Relaxed structures: P-4m2 HgCdTe2(001) [zincblende (100)] on P42/mnm MgSb2O6(001)

2 cells of HgCdTe2(001) on 2 of MgSb2O6(001), with [110] along [110]; the film is strained by +0.9% and +0.9% in the plane and −1.3% along its normal. The learned potential PET-MAD placed the film on the substrate, for up to three pairs of terminations. DFT then relaxed up to 6 Å on each side of the interface, with the rest of the substrate held and the rest of the film rigid, and the same atoms of each slab alone.

The interface (8 Cd, 8 Hg, 8 Mg, 48 O, 16 Sb and 16 Te atoms), relaxed in r2SCAN+rVV10:
104
Lattice="4.6503 4.6503 0 -4.6503 4.6503 0 0 0 57.6" pbc="T T F"
O -1.277 3.37 7.275
O -3.37 5.928 7.279
O 1.28 5.928 7.279
O -1.277 8.02 7.275
Sb 0 0 7.715
Sb 0 4.65 7.715
Mg 2.325 2.324 8.889
Mg 2.325 6.974 8.889
O 0.914 3.735 9.19
O -0.915 5.564 9.191
O 3.736 5.564 9.191
O 0.915 8.385 9.19
O -1.405 3.246 10.686
O 3.245 3.246 10.686
Sb -4.649 4.649 10.726
Sb 0.001 4.649 10.726
O -3.246 6.054 10.687
O 1.405 6.054 10.687
O -0.921 0.924 12.191
Sb -2.325 2.325 12.185
O -3.727 3.727 12.192
O 0.923 3.727 12.192
O -0.921 5.574 12.191
Sb -2.324 6.975 12.185
Mg 0 0 13.755
O 1.437 1.437 13.755
O -1.437 3.213 13.755
O 3.213 3.213 13.755
Mg 0 4.65 13.755
O 1.437 6.087 13.755
O -0.921 0.921 15.34
Sb -2.325 2.325 15.305
Sb 2.325 2.325 15.305
O -3.729 3.729 15.34
O 0.921 3.729 15.34
O -0.921 5.571 15.34
Sb 0 0 16.831
O 1.404 1.404 16.796
O -1.404 3.246 16.796
O 3.246 3.246 16.796
Sb 0 4.65 16.831
O 1.404 6.055 16.796
O -0.888 0.888 18.382
Mg -2.325 2.325 18.382
Mg 2.325 2.325 18.382
O -3.762 3.762 18.382
O 0.888 3.762 18.382
O -0.888 5.539 18.382
O 1.4 1.403 19.949
Sb -0.003 4.649 19.946
Sb -4.648 4.651 19.945
O -1.401 3.246 19.951
O 1.39 6.058 19.95
O -1.391 7.893 19.95
Sb 2.322 2.334 21.412
O -3.712 3.733 21.44
O 0.924 3.737 21.431
O -0.94 5.565 21.44
O 3.724 5.561 21.432
Sb 2.328 6.966 21.412
O 1.412 1.464 22.961
O -1.414 3.182 22.965
O 1.394 6.054 22.955
O -1.395 7.891 22.955
Mg -4.574 4.617 23.188
Mg -0.082 4.683 23.194
Sb 2.26 2.454 24.437
Sb 2.386 6.836 24.439
O -0.92 0.921 24.734
O 0.934 3.738 24.728
O -3.493 3.586 24.823
O -1.166 5.713 24.838
Hg -2.41 4.628 26.799
Te 2.235 2.585 27.532
Te 2.284 6.649 27.519
Cd -0.067 6.936 29.076
Cd -0.072 2.289 29.154
Te -0.071 4.63 30.735
Te -0.047 9.246 30.733
Hg -2.384 4.614 32.351
Hg 2.266 4.614 32.351
Te 2.266 2.289 33.975
Te 2.266 6.939 33.975
Cd -0.059 2.289 35.586
Cd -0.059 6.939 35.586
Te -0.059 4.614 37.196
Te 4.591 4.614 37.196
Hg -2.384 4.614 38.821
Hg 2.266 4.614 38.821
Te 2.266 2.289 40.445
Te 2.266 6.939 40.445
Cd -0.059 2.289 42.056
Cd -0.059 6.939 42.056
Te -0.059 4.614 43.666
Te 4.591 4.614 43.666
Hg -2.384 4.614 45.291
Hg 2.266 4.614 45.291
Te 2.268 2.301 46.919
Te 2.27 6.929 46.918
Cd -0.055 2.292 48.531
Cd -0.056 6.944 48.529
Te -4.398 4.616 50.211
Te -0.367 4.618 50.207
Hg 2.267 4.609 50.321

The strained slab of P-4m2 HgCdTe2(001) [zincblende (100)] alone (8 Cd, 8 Hg and 16 Te atoms), relaxed in r2SCAN+rVV10:
32
Lattice="4.6503 4.6503 0 -4.6503 4.6503 0 0 0 36" pbc="T T F"
Hg -2.385 4.611 6.5
Te 2.265 2.592 6.616
Te 2.266 6.628 6.613
Cd -0.06 2.282 8.287
Cd -0.059 6.933 8.286
Te -0.074 4.608 9.911
Te 4.603 4.607 9.911
Hg -2.386 4.61 11.527
Hg 2.264 4.61 11.527
Te 2.264 2.285 13.151
Te 2.264 6.935 13.151
Cd -0.061 2.285 14.762
Cd -0.061 6.935 14.762
Te -0.061 4.61 16.372
Te 4.59 4.61 16.372
Hg -2.386 4.61 17.997
Hg 2.264 4.61 17.997
Te 2.264 2.285 19.621
Te 2.264 6.935 19.621
Cd -0.061 2.285 21.232
Cd -0.061 6.935 21.232
Te -0.061 4.61 22.842
Te 4.59 4.61 22.842
Hg -2.386 4.61 24.467
Hg 2.264 4.61 24.467
Te 2.267 2.297 26.095
Te 2.269 6.924 26.094
Cd -0.056 2.288 27.707
Cd -0.057 6.94 27.704
Te -4.399 4.612 29.387
Te -0.368 4.614 29.383
Hg 2.266 4.605 29.497
